Relaxed point defects in LiSb3O8 (P21/c)

Each is one defect in a periodic cell, named by the atoms that it adds and removes. Nearby atoms may have rearranged, and its site needn't be the most stable one. Unless it was free, the lattice is the bulk crystal's, which may come from another functional.

One O vacancy (Li8O63Sb24, charge +2), loosely relaxed in r2SCAN:
95
Lattice="5.6245 -9.4391 0.0249 -5.6245 -9.4391 -0.0249 -4.4236 0 -10.2557" pbc="T T T"
Li -4.423 -9.441 -10.254
Li -4.379 -14.064 -10.201
Sb -1.594 -11.788 -10.235
Sb -1.655 -7.08 -10.17
O -6.119 -3.773 -9.477
O -3.193 -3.19 -9.509
O -3.227 -17.332 -9.424
O -6.093 -13.151 -9.442
O -3.201 -12.58 -9.432
O -6.129 -8.486 -9.45
O -0.49 -8.469 -9.42
O -3.232 -7.905 -9.393
O -1.724 -15.525 -8.476
O -7.354 -10.793 -8.456
O -1.702 -10.784 -8.454
O -4.57 -5.644 -8.464
O -4.552 -15.033 -8.429
O 1.05 -10.365 -8.45
O -4.573 -10.34 -8.436
O -1.722 -6.052 -8.433
Sb -3.456 -2.355 -7.779
Sb -3.422 -16.42 -7.683
Sb -6.06 -14.042 -7.719
Sb -3.397 -11.707 -7.676
Sb -0.438 -9.359 -7.692
Sb -6.06 -9.34 -7.711
Sb -3.412 -6.992 -7.665
Sb -6.088 -4.67 -7.749
O -4.935 -3.312 -6.987
O -2.133 -13.163 -6.924
O -4.908 -12.676 -6.93
O -7.77 -8.442 -6.898
O -2.13 -8.42 -6.913
O -4.919 -7.973 -6.911
O 0.745 -8.016 -6.903
O -2.15 -3.704 -6.939
O -0.626 -15.005 -5.962
O -0.622 -10.246 -5.951
O -0.618 -5.496 -5.954
O -3.475 -1.545 -5.991
O -3.329 -15.563 -5.94
O -3.34 -10.835 -5.94
O -6.247 -10.162 -5.878
O -3.324 -6.11 -5.941
Sb -2.381 -0.221 -5.261
Li 0.528 -11.867 -5.155
Li -4.859 -6.947 -5.164
Sb -2.193 -14.167 -5.146
Li -4.976 -11.836 -5.115
Sb -2.211 -9.435 -5.141
Li 0.585 -7.031 -5.139
Sb -2.207 -4.706 -5.144
O -3.763 -13.399 -4.284
O -1.068 -12.774 -4.322
O -3.815 -8.638 -4.315
O 2.014 -8.534 -4.263
O -1.067 -8.056 -4.312
O -3.816 -3.934 -4.324
O -1.112 -3.278 -4.339
O -2.275 -10.455 -3.36
O 3.376 -10.41 -3.351
O -2.287 -5.727 -3.356
O 0.465 -15.641 -3.349
O -2.24 -15.259 -3.349
O -5.107 -10.938 -3.328
O 0.53 -10.87 -3.316
O 0.493 -6.19 -3.316
Sb -1 -11.876 -2.598
Sb -3.964 -9.55 -2.585
Sb -1.02 -7.169 -2.586
Sb -3.952 -4.789 -2.572
Sb -1.001 -2.464 -2.579
Sb 1.685 -9.497 -2.515
Sb 1.637 -4.824 -2.521
Sb -0.953 -16.404 -2.31
O -5.593 -8.576 -1.988
O 0.119 -13.297 -1.84
O -2.705 -12.82 -1.805
O 0.187 -8.502 -1.805
O -2.733 -8.109 -1.814
O 0.113 -3.858 -1.821
O -2.727 -3.356 -1.807
O 2.981 -8.027 -1.742
O 1.622 -15.195 -0.86
O -1.202 -10.98 -0.86
O -1.212 -1.556 -0.856
O -3.936 -10.372 -0.827
O 1.733 -10.363 -0.791
O -1.253 -6.285 -0.846
O 1.684 -5.704 -0.796
O -1.225 -15.606 -0.621
Sb -2.789 -11.779 -0.028
Li 5.604 -9.462 0.012
Sb -2.829 -7.107 -0.024
Li -0.025 -4.756 -0.021

One O vacancy (Li8O63Sb24, charge +1, atomic moments summing to 0.7 μB), relaxed in r2SCAN:
95
Lattice="5.6245 -9.4391 0.0249 -5.6245 -9.4391 -0.0249 -4.4236 0 -10.2557" pbc="T T T"
Li -4.415 -14.132 -10.253
Sb -1.614 -11.811 -10.241
Li -4.427 -9.435 -10.247
Sb -1.61 -7.074 -10.231
Li -4.427 -0.032 -10.249
O -6.094 -13.183 -9.459
O -6.114 -3.767 -9.461
O -3.185 -3.185 -9.473
O -3.2 -17.338 -9.404
O -3.207 -12.604 -9.415
O -6.117 -8.472 -9.441
O -0.473 -8.462 -9.417
O -3.199 -7.886 -9.417
O -1.712 -15.516 -8.46
O -4.566 -15.056 -8.459
O -1.703 -10.782 -8.462
O -1.7 -6.052 -8.46
O -4.562 -5.63 -8.458
O -7.331 -10.792 -8.445
O 1.062 -10.358 -8.435
O -4.566 -10.328 -8.434
Sb -3.416 -16.416 -7.682
Sb -6.056 -14.052 -7.723
Sb -3.395 -11.701 -7.679
Sb -0.437 -9.352 -7.696
Sb -6.054 -9.326 -7.703
Sb -3.391 -6.986 -7.689
Sb -6.079 -4.657 -7.73
Sb -3.433 -2.331 -7.747
O -4.919 -3.296 -6.968
O -2.132 -13.144 -6.919
O -4.909 -12.676 -6.944
O -7.753 -8.417 -6.879
O -2.129 -8.417 -6.917
O -4.901 -7.96 -6.919
O 0.745 -8.008 -6.903
O -2.136 -3.7 -6.931
O -3.35 -15.54 -5.953
O -0.629 -10.243 -5.956
O -3.309 -6.1 -5.962
O -0.613 -5.498 -5.953
O -3.426 -1.502 -5.974
O -0.642 -14.982 -5.948
O -3.345 -10.828 -5.943
O -6.234 -10.157 -5.879
Sb 3.278 -9.603 -5.185
Li -4.85 -6.928 -5.156
Sb -2.224 -14.141 -5.137
Li 0.544 -11.854 -5.146
Li -4.984 -11.826 -5.111
Sb -2.216 -9.431 -5.137
Li 0.574 -7.017 -5.139
Sb -2.201 -4.703 -5.133
O -3.809 -13.349 -4.303
O -1.084 -12.756 -4.323
O -3.819 -8.645 -4.303
O 1.936 -8.567 -4.26
O -1.081 -8.045 -4.318
O -3.802 -3.924 -4.317
O -1.102 -3.282 -4.331
O -2.304 -15.171 -3.37
O -2.278 -10.45 -3.351
O -5.128 -6.193 -3.364
O -2.282 -5.727 -3.353
O -5.121 -10.927 -3.318
O 0.506 -10.882 -3.33
O 3.362 -10.419 -3.328
O 0.486 -6.191 -3.311
Sb -1.016 -16.607 -2.557
Sb -1.01 -11.885 -2.588
Sb -3.962 -9.554 -2.558
Sb -1.026 -7.168 -2.581
Sb -1.009 -2.463 -2.57
Sb 1.646 -14.251 -2.544
Sb 1.641 -9.521 -2.503
Sb 1.639 -4.813 -2.536
O 0.135 -13.265 -1.823
O -2.714 -12.805 -1.806
O -5.486 -8.58 -1.849
O 0.121 -8.545 -1.81
O -2.722 -8.101 -1.802
O 0.117 -3.85 -1.811
O -2.724 -3.371 -1.809
O 2.872 -8.111 -1.728
O -1.214 -15.724 -0.835
O 1.676 -15.139 -0.815
O -1.2 -10.988 -0.848
O -3.916 -10.395 -0.806
O 1.677 -10.426 -0.794
O -1.232 -6.285 -0.837
O 1.697 -5.685 -0.803
O -1.229 -1.559 -0.842
Sb -2.783 -11.791 -0.019
Sb -2.822 -7.089 -0.019
Li -0.012 -4.752 -0.017

One Sb vacancy (Li8O64Sb23, charge -5), loosely relaxed in r2SCAN:
95
Lattice="5.6245 -9.4391 0.0249 -5.6245 -9.4391 -0.0249 -4.4236 0 -10.2557" pbc="T T T"
O -6.133 -3.72 -9.454
O -3.22 -17.311 -9.424
O -6.119 -13.199 -9.443
O -6.132 -8.464 -9.437
O -0.526 -8.522 -9.448
O -3.228 -7.875 -9.42
O -3.203 -3.174 -9.41
O -3.187 -12.708 -9.306
O -1.709 -15.487 -8.468
O -7.318 -10.805 -8.494
O -1.694 -6.085 -8.489
O -4.537 -15.061 -8.449
O -1.679 -10.826 -8.373
O -4.567 -10.328 -8.402
O 1.089 -10.326 -8.408
O -4.558 -5.601 -8.449
Sb -3.383 -16.448 -7.66
Sb -6.054 -14.1 -7.727
Sb -0.459 -14.045 -7.712
Sb -3.395 -11.704 -7.662
Sb -0.454 -9.354 -7.706
Sb -6.092 -9.332 -7.692
Sb -3.386 -6.982 -7.698
Sb -3.379 -2.273 -7.665
O -7.75 -8.405 -6.977
O -4.9 -7.955 -6.958
O 0.648 -7.913 -7.009
O -4.9 -3.267 -6.961
O -2.109 -13.116 -6.872
O -4.918 -12.701 -6.937
O -2.153 -8.436 -6.917
O -2.122 -3.749 -6.913
O -3.356 -15.457 -5.997
O -0.622 -14.974 -5.981
O -6.301 -10.202 -5.958
O -0.609 -10.219 -5.956
O -3.331 -6.119 -5.956
O -0.616 -5.569 -5.976
O -3.324 -10.83 -5.918
O -3.314 -1.457 -5.949
Sb -2.192 -14.151 -5.104
Li -5.038 -11.779 -5.135
Li 0.65 -11.745 -5.069
Sb -2.176 -9.43 -5.088
Li -5.037 -7.106 -5.113
Li 0.655 -7.141 -5.084
Sb -2.174 -4.771 -5.092
Sb 3.324 -9.44 -4.944
O 1.852 -8.441 -4.56
O -1.145 -7.955 -4.364
O -3.802 -13.34 -4.32
O -1.085 -12.804 -4.282
O -3.811 -8.64 -4.321
O -6.63 -8.047 -4.312
O -3.78 -3.959 -4.317
O -1.014 -3.421 -4.304
O 0.45 -10.835 -3.438
O 3.449 -10.53 -3.358
O 0.449 -15.616 -3.272
O -2.312 -15.164 -3.346
O -5.068 -10.951 -3.319
O -2.318 -10.424 -3.319
O 0.426 -6.083 -3.339
O -2.308 -5.79 -3.333
Sb -0.854 -11.768 -2.577
Sb -3.996 -9.524 -2.561
Sb -1.05 -2.415 -2.6
Sb -1.079 -16.642 -2.547
Sb 1.647 -14.262 -2.524
Sb -0.934 -7.241 -2.528
Sb 1.632 -4.783 -2.545
O 0.161 -13.261 -1.773
O -2.698 -12.808 -1.809
O -5.493 -8.559 -1.807
O -2.806 -8.066 -1.794
O 2.938 -8.045 -1.799
O 0.151 -3.773 -1.801
O -2.673 -3.46 -1.799
O 0.05 -8.534 -1.725
O -1.215 -15.676 -0.792
O 1.644 -15.135 -0.782
O -1.23 -11.002 -0.789
O -3.938 -10.404 -0.811
O -1.303 -6.19 -0.831
O 1.667 -5.653 -0.798
O -1.179 -1.624 -0.81
O 1.626 -10.482 -0.698
Li 0.118 -9.501 -0.136
Sb 2.771 -7.154 -0.094
Li -0.014 -14.18 -0.002
Sb -2.819 -11.824 -0.048
Sb 2.74 -11.762 -0.032
Li 5.567 -9.498 -0.005
Sb -2.826 -7.083 -0.026
Li -0.062 -4.707 -0.039

One Sb vacancy (Li8O64Sb23, charge -4, atomic moments summing to 0.8 μB), loosely relaxed in r2SCAN:
95
Lattice="5.6245 -9.4391 0.0249 -5.6245 -9.4391 -0.0249 -4.4236 0 -10.2557" pbc="T T T"
Li -4.426 -14.176 -10.254
O -6.132 -3.735 -9.46
O -3.216 -17.307 -9.422
O -6.121 -13.2 -9.444
O -6.127 -8.473 -9.442
O -0.513 -8.509 -9.44
O -3.226 -7.86 -9.447
O -3.21 -3.172 -9.405
O -3.182 -12.711 -9.309
O -1.695 -15.494 -8.46
O -7.321 -10.801 -8.484
O -1.692 -6.082 -8.485
O -4.558 -5.597 -8.452
O -4.532 -15.057 -8.436
O -1.673 -10.828 -8.374
O -4.564 -10.325 -8.406
O 1.088 -10.327 -8.409
Sb -3.379 -16.445 -7.656
Sb -6.053 -14.092 -7.723
Sb -0.453 -14.042 -7.707
Sb -3.395 -11.705 -7.671
Sb -0.449 -9.354 -7.705
Sb -6.089 -9.334 -7.689
Sb -3.391 -6.981 -7.708
Sb -3.383 -2.268 -7.662
O -7.753 -8.413 -6.966
O -4.903 -7.951 -6.96
O 0.664 -7.925 -6.991
O -4.905 -3.255 -6.953
O -2.112 -13.12 -6.867
O -4.917 -12.697 -6.939
O -2.159 -8.437 -6.934
O -2.124 -3.739 -6.914
O -3.328 -15.488 -5.968
O -0.607 -14.951 -5.962
O -6.292 -10.204 -5.952
O -3.331 -6.117 -5.961
O -0.616 -5.564 -5.973
O -3.336 -10.837 -5.923
O -0.62 -10.215 -5.949
O -3.325 -1.444 -5.942
Sb -2.182 -14.139 -5.099
Li -5.038 -11.789 -5.139
Li 0.646 -11.7 -5.074
Sb -2.207 -9.429 -5.116
Li -5.039 -7.098 -5.116
Li 0.651 -7.138 -5.098
Sb -2.182 -4.761 -5.105
Sb 3.338 -9.444 -4.954
O 1.817 -8.501 -4.518
O -1.149 -7.962 -4.392
O -1.046 -17.458 -4.296
O -3.797 -13.343 -4.318
O -1.073 -12.756 -4.275
O -3.82 -8.637 -4.318
O -3.784 -3.944 -4.312
O -1.015 -3.425 -4.304
O 0.429 -10.776 -3.366
O 3.447 -10.527 -3.363
O 0.455 -15.615 -3.267
O -2.295 -15.138 -3.336
O -5.068 -10.956 -3.323
O -2.314 -10.416 -3.327
O 0.443 -6.131 -3.321
O -2.309 -5.786 -3.342
Sb -4.006 -9.529 -2.562
Sb -0.975 -7.248 -2.576
Sb -1.051 -2.417 -2.604
Sb -1.078 -16.633 -2.541
Sb 1.649 -14.257 -2.525
Sb -0.925 -11.785 -2.547
Sb 1.63 -4.791 -2.544
O 0.163 -13.238 -1.79
O -2.703 -12.794 -1.806
O -0.004 -8.669 -1.846
O -5.5 -8.56 -1.815
O -2.802 -8.067 -1.803
O 2.932 -8.019 -1.787
O 0.147 -3.785 -1.81
O -2.67 -3.461 -1.801
O -1.189 -15.664 -0.789
O 1.683 -15.12 -0.78
O -1.237 -10.995 -0.775
O -3.937 -10.4 -0.811
O -1.24 -6.277 -0.841
O 1.683 -5.64 -0.793
O -1.176 -1.627 -0.814
O 1.627 -10.498 -0.704
Li 0.126 -9.518 -0.133
Sb 2.8 -7.128 -0.076
Sb -2.828 -11.819 -0.028
Sb 2.748 -11.768 -0.027
Li 5.559 -9.504 -0.009
Sb -2.82 -7.089 -0.019
Li -0.054 -4.714 -0.039

One interstitial O atom (Li8O65Sb24, charge -2), loosely relaxed in r2SCAN:
97
Lattice="5.6245 -9.4391 0.0249 -5.6245 -9.4391 -0.0249 -4.4236 0 -10.2557" pbc="T T T"
Li -9.979 -9.479 -10.252
Sb -1.602 -11.789 -10.227
Sb -1.596 -7.035 -10.233
Li -4.344 -4.654 -10.229
Sb -7.049 -11.711 -10.081
O -6.21 -13.487 -9.59
O -3.24 -12.57 -9.465
O -6.083 -8.529 -9.52
O -3.224 -7.811 -9.495
O -6.104 -3.759 -9.473
O -3.194 -17.329 -9.442
O -0.509 -8.463 -9.441
O -3.103 -3.141 -9.402
O -5.647 -11.309 -8.605
O -1.687 -15.525 -8.483
O -4.565 -15.139 -8.475
O -1.706 -10.817 -8.462
O -7.756 -10.418 -8.524
O 0.905 -10.42 -8.468
O -4.542 -5.578 -8.465
O -1.719 -6.116 -8.415
O -4.037 -9.75 -8.098
Sb -3.573 -11.613 -7.766
Sb -6.004 -9.467 -7.796
Sb -3.379 -16.463 -7.679
Sb -6.049 -14.094 -7.746
Sb -0.493 -9.349 -7.707
Sb -3.474 -7.041 -7.698
Sb -6.073 -4.628 -7.725
Sb -3.445 -2.226 -7.701
O -2.132 -13.147 -6.98
O -5.106 -7.824 -6.998
O -4.765 -12.896 -6.86
O -7.734 -8.38 -6.91
O -2.126 -8.382 -6.875
O 0.737 -8.031 -6.939
O -2.099 -3.66 -6.926
O -4.886 -3.284 -6.936
O -3.369 -15.547 -5.955
O -6.258 -10.27 -6.002
O -0.634 -10.234 -5.956
O -3.376 -6.112 -5.969
O -0.648 -5.545 -5.968
O -0.648 -14.947 -5.947
O -3.297 -10.977 -5.892
O -3.384 -1.387 -5.936
Sb -2.255 -14.115 -5.195
Sb -7.843 -9.436 -5.2
Li -5.091 -7.047 -5.179
Sb -2.235 -4.724 -5.175
Li -5.001 -11.859 -5.126
Li 0.579 -11.794 -5.126
Sb -2.248 -9.489 -5.143
Li 0.582 -7.085 -5.138
O -1.086 -17.503 -4.325
O -3.812 -13.342 -4.292
O -1.098 -12.756 -4.347
O -3.83 -8.682 -4.315
O 1.826 -8.639 -4.288
O -1.11 -8.07 -4.319
O -3.813 -3.932 -4.316
O -1.107 -3.339 -4.329
O -2.282 -15.162 -3.373
O -2.291 -10.468 -3.355
O -2.288 -5.735 -3.368
O -5.152 -10.929 -3.336
O 0.485 -10.932 -3.309
O 3.335 -10.459 -3.34
O -5.133 -6.218 -3.337
O 0.499 -6.176 -3.308
Sb -1.036 -16.632 -2.599
Sb -1.049 -11.926 -2.594
Sb -3.98 -9.571 -2.552
Sb 1.64 -9.546 -2.557
Sb -1.017 -7.172 -2.603
Sb -3.984 -4.834 -2.576
Sb -1.039 -2.471 -2.591
Sb 1.671 -4.786 -2.524
O 0.121 -13.305 -1.839
O -2.705 -12.797 -1.776
O -5.499 -8.572 -1.844
O 0.138 -8.546 -1.835
O -2.727 -8.093 -1.831
O 2.893 -8.083 -1.783
O 0.113 -3.845 -1.825
O -2.741 -3.377 -1.805
O -1.198 -15.734 -0.864
O -1.145 -10.983 -0.904
O -1.212 -6.294 -0.855
O -1.219 -1.569 -0.858
O 1.712 -15.142 -0.815
O -3.86 -10.433 -0.833
O 1.716 -10.384 -0.806
O 1.693 -5.672 -0.808
Li -0.011 -14.233 -0.032
Li 0.063 -9.358 -0.022
Sb -2.791 -7.114 -0.026

One interstitial O atom (Li8O65Sb24, charge -1, atomic moments summing to 0.9 μB), loosely relaxed in r2SCAN:
97
Lattice="5.6245 -9.4391 0.0249 -5.6245 -9.4391 -0.0249 -4.4236 0 -10.2557" pbc="T T T"
Li -10.013 -9.468 -10.27
Sb -1.606 -11.797 -10.239
Sb -7.134 -11.718 -10.158
Li -4.376 -4.674 -10.243
O -6.186 -13.358 -9.515
O -6.092 -8.515 -9.498
O -3.226 -7.808 -9.474
O -6.114 -3.77 -9.476
O -3.197 -17.338 -9.436
O -3.225 -12.585 -9.449
O -0.516 -8.474 -9.441
O -3.151 -3.162 -9.424
O -5.52 -11.198 -8.594
O -1.697 -15.523 -8.479
O -4.564 -15.115 -8.473
O -7.677 -10.533 -8.525
O 0.959 -10.39 -8.455
O -4.553 -5.589 -8.462
O -1.658 -10.848 -8.447
O -1.702 -6.094 -8.431
O -4.027 -9.857 -8.295
Sb -6.025 -9.416 -7.772
Sb -3.386 -16.457 -7.684
Sb -6.044 -14.096 -7.718
Sb -3.463 -11.684 -7.717
Sb -0.474 -9.353 -7.706
Sb -3.436 -6.994 -7.696
Sb -6.079 -4.632 -7.731
Sb -3.451 -2.26 -7.704
O -5.002 -7.904 -6.976
O -2.132 -13.149 -6.95
O -4.779 -12.866 -6.858
O -7.733 -8.4 -6.928
O -2.159 -8.422 -6.915
O 0.727 -8.012 -6.937
O -2.106 -3.674 -6.922
O -4.907 -3.284 -6.934
O -3.365 -15.557 -5.955
O -0.649 -14.966 -5.962
O -6.25 -10.267 -6.007
O -0.638 -10.231 -5.953
O -3.363 -6.107 -5.961
O -0.648 -5.548 -5.952
O -3.331 -10.907 -5.917
O -3.373 -1.399 -5.949
Sb -2.242 -14.148 -5.164
Sb -7.845 -9.449 -5.191
Li -5.073 -7.062 -5.17
Sb -2.23 -4.716 -5.152
Li -5.003 -11.845 -5.125
Li 0.586 -11.793 -5.121
Sb -2.237 -9.461 -5.138
Li 0.591 -7.088 -5.127
O -1.091 -17.506 -4.326
O -3.803 -13.348 -4.292
O -1.096 -12.769 -4.341
O -3.823 -8.658 -4.316
O 1.823 -8.647 -4.293
O -1.105 -8.051 -4.326
O -3.813 -3.925 -4.311
O -1.097 -3.334 -4.327
O -2.292 -15.172 -3.363
O -2.304 -10.467 -3.364
O -2.297 -5.735 -3.359
O 0.476 -15.643 -3.32
O -5.159 -10.917 -3.344
O 0.471 -10.923 -3.314
O 3.326 -10.466 -3.34
O 0.488 -6.175 -3.309
Sb -1.038 -16.629 -2.597
Sb -1.051 -11.918 -2.595
Sb -3.992 -9.555 -2.567
Sb 1.633 -9.547 -2.558
Sb -1.023 -7.169 -2.597
Sb -1.039 -2.466 -2.589
Sb 1.629 -14.268 -2.548
Sb 1.652 -4.793 -2.524
O 0.117 -13.288 -1.828
O -2.718 -12.801 -1.775
O -5.5 -8.557 -1.842
O 0.135 -8.543 -1.834
O -2.727 -8.099 -1.823
O 2.893 -8.092 -1.785
O 0.11 -3.838 -1.82
O -2.74 -3.379 -1.805
O -1.213 -15.726 -0.859
O -1.186 -10.976 -0.898
O -1.222 -1.568 -0.854
O 1.693 -15.143 -0.814
O -3.902 -10.418 -0.843
O 1.708 -10.393 -0.809
O -1.221 -6.293 -0.848
O 1.69 -5.678 -0.807
Li -0.016 -14.207 -0.023
Li 0.054 -9.366 -0.022
Sb -2.806 -7.107 -0.029
Sb 2.82 -7.053 0.011

One interstitial Sb atom (Li8O64Sb25, charge +5), loosely relaxed in r2SCAN:
97
Lattice="5.6245 -9.4391 0.0249 -5.6245 -9.4391 -0.0249 -4.4236 0 -10.2557" pbc="T T T"
Sb -7.12 -7.053 -10.26
Li -4.413 -4.716 -10.251
Li -4.346 -14.172 -10.213
Sb -7.107 -11.917 -10.186
Sb -1.625 -11.889 -10.195
Sb -9.856 -9.492 -10.173
Li -4.374 -9.44 -10.219
O -0.36 -8.644 -9.548
O -6.123 -8.523 -9.461
O -8.819 -7.966 -9.469
O -6.106 -3.821 -9.456
O -6.059 -13.334 -9.416
O -3.239 -12.578 -9.413
O -3.09 -7.909 -9.413
O -3.188 -3.09 -9.426
O -7.264 -10.813 -8.461
O -7.295 -6.157 -8.463
O -4.494 -5.611 -8.45
O -4.441 -15.11 -8.431
O -1.627 -10.811 -8.449
O -4.492 -10.325 -8.432
O 1.182 -10.319 -8.379
O -1.587 -6.151 -8.418
Sb -5.995 -9.349 -7.694
Sb -3.358 -6.993 -7.663
Sb -6.002 -4.645 -7.687
Sb -3.322 -16.432 -7.575
Sb -5.942 -14.155 -7.649
Sb -3.378 -11.713 -7.645
Sb -0.468 -9.37 -7.61
Sb -3.243 -2.382 -7.584
O -4.88 -7.951 -6.954
O 0.725 -7.989 -6.985
O -4.868 -3.219 -6.972
O -2.104 -13.165 -6.943
O -4.867 -12.715 -6.924
O -7.743 -8.464 -6.93
O -2.107 -8.464 -6.913
O -2.058 -3.813 -6.909
O -3.32 -15.573 -5.861
O -0.613 -14.958 -5.93
O -3.287 -10.865 -5.907
O -0.565 -10.277 -5.914
O -6.188 -10.235 -5.95
O -3.298 -6.153 -5.922
O -0.562 -5.584 -5.892
O -3.274 -1.439 -5.902
Sb -2.212 -14.112 -5.141
Li 0.626 -11.874 -5.098
Li -4.99 -11.806 -5.145
Sb -7.774 -9.465 -5.121
Sb -2.169 -9.472 -5.112
Li -4.994 -7.068 -5.142
Li 0.617 -7.086 -5.095
Sb -2.17 -4.782 -5.1
O -1.076 -3.309 -4.365
O -1.032 -17.509 -4.252
O -3.807 -13.328 -4.307
O -1.08 -12.75 -4.318
O 1.844 -8.676 -4.319
O -3.775 -8.628 -4.343
O -1.042 -8.082 -4.304
O -3.762 -3.965 -4.273
O -2.268 -15.087 -3.318
O 0.487 -10.992 -3.3
O -5.111 -10.899 -3.284
O -2.266 -10.453 -3.306
O 0.544 -6.236 -3.272
O -2.241 -5.736 -3.299
O 3.405 -10.387 -3.191
O -5.058 -6.301 -3.247
Sb -1.084 -16.501 -2.614
Sb -1.031 -11.956 -2.559
Sb -3.918 -9.519 -2.647
Sb 1.516 -9.546 -2.616
Sb -1.002 -7.182 -2.588
Sb 1.61 -4.779 -2.56
Sb -1.008 -2.499 -2.635
Sb -3.958 -4.845 -2.538
O 0.144 -13.321 -1.789
O -2.754 -12.777 -1.775
O 0.08 -8.603 -1.779
O -2.76 -8.08 -1.796
O 2.845 -7.995 -1.8
O 0.103 -3.822 -1.798
O -2.663 -3.323 -1.766
O -5.569 -8.658 -1.733
Li 3.592 -9.517 -1.174
O -1.149 -15.78 -0.784
O -1.198 -11.035 -0.811
O -3.896 -10.344 -0.766
O 1.929 -10.324 -0.826
O -1.124 -6.309 -0.838
O 1.712 -5.552 -0.772
O 1.771 -15.105 -0.741
O -1.047 -1.551 -0.704
Sb 2.781 -6.943 -0.009

One interstitial Sb atom (Li8O64Sb25, charge +3), loosely relaxed in r2SCAN:
97
Lattice="5.6245 -9.4391 0.0249 -5.6245 -9.4391 -0.0249 -4.4236 0 -10.2557" pbc="T T T"
Li -9.991 -9.458 -10.252
Li -4.332 -14.146 -10.207
Sb -7.101 -11.718 -10.238
Sb -1.621 -11.679 -10.225
Li -4.38 -9.381 -10.229
Sb -7.253 -7.172 -10.234
Sb -1.473 -7.151 -10.179
Sb -4.128 -4.781 -10.083
O -6.097 -3.826 -9.498
O -3.237 -17.304 -9.403
O -6.088 -13.193 -9.447
O -3.147 -12.578 -9.399
O -0.436 -8.566 -9.379
O -6.089 -8.503 -9.422
O -3.179 -7.772 -9.411
O -3.116 -3.118 -9.383
O -1.658 -15.513 -8.446
O -4.506 -15.04 -8.429
O -7.258 -10.797 -8.429
O -1.612 -10.817 -8.397
O -4.495 -10.305 -8.44
O 1.175 -10.348 -8.397
O -1.662 -6.038 -8.443
O -4.505 -5.631 -8.225
Sb -6 -14.044 -7.693
Sb -3.368 -11.684 -7.656
Sb -5.996 -9.34 -7.665
Sb -3.366 -16.413 -7.643
Sb -0.479 -14.047 -7.604
Sb -0.325 -9.401 -7.62
Sb -3.27 -7.066 -7.562
Sb -3.314 -2.231 -7.572
O -4.895 -3.221 -6.994
O -2.122 -13.145 -6.887
O -4.884 -12.65 -6.938
O -2.047 -8.489 -6.899
O -7.716 -8.414 -6.937
O -4.833 -7.987 -6.899
O 0.77 -7.977 -6.887
O -2.114 -3.721 -6.89
O -3.295 -15.555 -5.907
O -0.579 -14.963 -5.901
O -3.305 -10.834 -5.917
O -0.563 -10.277 -5.886
O -6.237 -10.229 -5.936
O -0.554 -5.499 -5.928
O -3.322 -1.372 -5.856
O -3.228 -6.178 -5.844
Sb -2.195 -18.816 -5.117
Sb -2.166 -14.167 -5.104
Li -5.003 -11.759 -5.143
Li 0.618 -11.795 -5.091
Sb -2.169 -9.471 -5.097
Li -4.977 -7.122 -5.1
Li 0.643 -7.058 -5.107
Sb -2.143 -4.726 -5.086
O -1.056 -17.453 -4.307
O -3.764 -13.322 -4.348
O -1.037 -12.773 -4.295
O -3.752 -8.652 -4.276
O 1.84 -8.59 -4.259
O -1.058 -8.024 -4.347
O -3.782 -3.93 -4.341
O -1.052 -3.299 -4.297
O -2.249 -15.154 -3.322
O -5.063 -10.953 -3.292
O 0.552 -10.935 -3.266
O -2.235 -10.44 -3.307
O 3.369 -10.374 -3.288
O -5.116 -6.237 -3.315
O 0.508 -6.171 -3.267
O -2.222 -5.652 -3.227
Sb -1.008 -16.644 -2.553
Sb 1.554 -14.233 -2.599
Sb -0.998 -11.88 -2.574
Sb -1.008 -7.208 -2.61
Sb 1.704 -4.78 -2.624
Sb -1.04 -2.354 -2.609
Sb -3.954 -9.541 -2.543
Sb 1.641 -9.497 -2.537
O 0.101 -13.29 -1.775
O -2.728 -12.761 -1.787
O 2.871 -12.724 -1.787
O -5.474 -8.582 -1.815
O 0.134 -8.537 -1.797
O -2.7 -8.078 -1.787
O 0.092 -3.868 -1.818
O 2.922 -8.074 -1.746
Li -1.983 -4.764 -1.082
O -1.122 -15.761 -0.798
O 1.917 -15.023 -0.813
O -1.111 -10.975 -0.834
O -3.858 -10.369 -0.776
O 1.731 -10.283 -0.755
O -1.133 -6.363 -0.763
O 1.874 -5.67 -0.843
O -1.151 -1.594 -0.792
